Relaxed structures: Cu(111) on La2O3(0001) (A-type sesquioxide structure)

The metal film is strained to fit the substrate, and the learned potential PET-MAD placed it. DFT then relaxed the substrate's upper half and the film's two nearest planes, with the rest of the film rigid.

The substrate's slab alone (12 La and 18 O atoms), relaxed in r2SCAN+rVV10:
30
Lattice="-5.893 -3.4023 0 0 -6.8046 0 0 0 29.8102" pbc="T T F"
O -5.888 -7.935 5.5
O -1.959 -7.935 5.5
O -3.923 -4.532 5.5
La -3.911 -9.06 6.103
La -5.875 -5.658 6.103
La -1.947 -5.658 6.103
O -3.948 -6.819 7.606
O -1.983 -3.417 7.606
O -0.019 -0.015 7.606
La -5.889 -7.936 9.084
La -3.925 -4.534 9.084
La -1.96 -1.131 9.084
O -1.964 -5.67 9.743
O -3.929 -2.268 9.743
O 0 -2.268 9.743
O -3.929 -4.536 11.527
O 0 -4.536 11.527
O -1.964 -1.134 11.527
La -5.892 -5.673 12.184
La -1.963 -5.673 12.184
La -3.928 -2.27 12.184
O -3.934 -6.797 13.666
O -0.005 -6.797 13.666
O -1.969 -3.395 13.666
La -3.93 -4.549 15.169
La -0.002 -4.549 15.169
La -1.966 -1.146 15.169
O -1.968 -5.677 15.774
O -3.932 -2.274 15.774
O -0.003 -2.274 15.774

The strained film alone (28 Cu atoms), relaxed in r2SCAN+rVV10:
28
Lattice="-5.893 -3.4023 0 0 -6.8046 0 0 0 29.8102" pbc="T T F"
Cu -5.423 -9.514 18.153
Cu -3.74 -7.569 18.153
Cu -2.056 -5.625 18.153
Cu -4.582 -5.139 18.153
Cu -0.372 -3.681 18.153
Cu -2.898 -3.195 18.153
Cu -1.214 -1.251 18.153
Cu -4.021 -9.027 20.16
Cu -2.337 -7.082 20.16
Cu -4.862 -6.596 20.16
Cu -0.653 -5.138 20.16
Cu -3.179 -4.652 20.16
Cu -5.704 -4.166 20.16
Cu -1.495 -2.708 20.16
Cu -5.142 -8.052 22.183
Cu -0.932 -6.594 22.183
Cu -3.458 -6.108 22.183
Cu -1.774 -4.164 22.183
Cu -4.3 -3.678 22.183
Cu -0.091 -2.22 22.183
Cu -2.616 -1.734 22.183
Cu -5.422 -9.51 24.239
Cu -3.739 -7.566 24.239
Cu -2.055 -5.622 24.239
Cu -4.58 -5.136 24.239
Cu -0.371 -3.678 24.239
Cu -2.897 -3.192 24.239
Cu -1.213 -1.248 24.239
